Relaxed structures: R-3m Sr3V2O8(0001) on R-3c Ga2O3(01-12)

2 cells of Sr3V2O8(0001) on 2 of Ga2O3(01-12), with [1-210] along [01-1-1]; the film is strained by +3.2% and −4.6% in the plane and +0.8% along its normal. The learned potential PET-MAD placed the film on the substrate, for up to three pairs of terminations. DFT then relaxed up to 6 Å on each side of the interface, with the rest of the substrate held and the rest of the film rigid, and the same atoms of each slab alone.

The strained slab of R-3m Sr3V2O8(0001) alone (48 O, 18 Sr and 12 V atoms), relaxed in r2SCAN+rVV10:
78
Lattice="0 5.3197 0 -9.971 0 0 0 0 32" pbc="T T F"
Sr -3.798 2.352 6.792
Sr -9.245 4.899 6.765
O -6.926 4.234 6.936
O -1.602 0.999 7.048
O -4.16 4.8 7.16
O -9.081 2.142 7.262
O -6.005 1.484 7.447
O -1.444 3.676 7.356
V -5.746 5.149 7.74
V -0.721 2.215 7.844
O -3.746 2.176 9.094
O -9.031 4.714 9.07
Sr -7.374 2.62 9.198
Sr -2.445 5.078 9.265
O -5.836 4.764 9.415
O -0.831 1.94 9.516
V -4.041 2.313 10.76
V -9.078 4.996 10.751
O -8.405 1.165 11.218
O -5.699 2.205 11.23
O -3.381 3.771 11.32
O -0.723 4.844 11.332
O -3.16 1.045 11.444
O -8.102 3.786 11.425
Sr -0.752 2.287 11.906
Sr -5.737 4.947 11.906
Sr -7.406 2.305 13.353
Sr -2.421 4.965 13.353
O -4.85 0.936 13.931
O -9.892 0.99 13.937
O -9.836 3.596 13.931
O -4.907 3.65 13.937
O -2.44 2.289 13.971
O -7.425 4.949 13.971
V -4.069 2.304 14.55
V -9.054 4.964 14.55
O -7.324 2.29 15.77
O -2.338 4.95 15.77
Sr -0.756 2.295 16.011
Sr -5.742 4.955 16.011
O -4.157 2.307 16.253
O -9.142 4.966 16.253
V -7.412 2.29 17.473
V -2.426 4.95 17.473
O -6.574 0.944 18.086
O -1.642 0.995 18.094
O -9.04 2.311 18.052
O -1.588 3.604 18.086
O -6.627 3.655 18.094
O -4.054 4.971 18.052
Sr -4.075 2.287 18.672
Sr -9.061 4.947 18.672
Sr -0.759 2.305 20.119
Sr -5.744 4.965 20.119
O -8.335 1.109 20.563
O -3.35 3.769 20.563
O -5.771 2.212 20.74
O -0.786 4.872 20.74
O -3.085 1.163 20.772
O -8.07 3.823 20.772
V -7.411 2.338 21.265
V -2.425 4.998 21.265
O -0.635 2.019 22.55
O -5.62 4.679 22.55
Sr -4.063 2.551 22.797
Sr -9.049 5.211 22.797
O -7.586 2.107 22.938
O -2.601 4.767 22.938
V -0.745 2.36 24.221
V -5.731 5.019 24.221
O -5.259 1.284 24.596
O -0.274 3.944 24.596
O -2.353 2.136 24.784
O -7.339 4.796 24.784
O -9.675 1.296 25.032
O -4.69 3.956 25.032
Sr -7.429 2.317 25.243
Sr -2.443 4.977 25.243
